Relaxed structures from a DFT study of the gas-phase oxidative addition Ir(MeCp) + CH4 → IrH(MeCp)(CH3)

They can include metastable forms and fragments. Learned potentials proposed many of the starting structures.

A free molecule (7 C, 11 H and 1 Ir atoms, singlet), relaxed in ωB97X-D3(BJ):
19
pbc="F F F"
Ir 0.915 0.161 0.309
C 1.112 0.18 2.35
H 0.534 -0.593 2.883
H 0.955 1.155 2.836
H 2.195 -0.044 2.488
C -1.946 1.183 -0.598
H -2.298 1.195 0.443
H -1.576 2.187 -0.85
H -2.802 0.95 -1.254
C -0.863 0.164 -0.775
C 0.183 0.195 -1.776
H 0.382 1.013 -2.466
C 0.97 -0.959 -1.584
H 1.89 -1.201 -2.115
C 0.335 -1.806 -0.581
H 0.707 -2.772 -0.243
C -0.807 -1.14 -0.114
H -1.495 -1.483 0.658
H 1.609 1.615 0.389

An intermediate (7 C, 11 H and 1 Ir atoms, triplet), relaxed in ωB97X-D3(BJ):
19
pbc="F F F"
Ir -0.234 -0.958 -0.637
C 0.562 2.012 0.92
H -0.064 2.61 0.24
H 0.574 2.519 1.899
H 1.591 2.013 0.529
C 0.035 0.612 1.048
C -1.336 0.216 0.955
H -2.176 0.885 0.769
C -1.415 -1.205 1.154
H -2.328 -1.798 1.2
C -0.076 -1.687 1.391
H 0.202 -2.709 1.644
C 0.809 -0.556 1.334
H 1.888 -0.58 1.483
C 0.39 -0.28 -2.781
H 0.794 0.706 -3.04
H -0.66 -0.108 -2.387
H 1.131 -0.756 -2.064
H 0.311 -0.936 -3.655
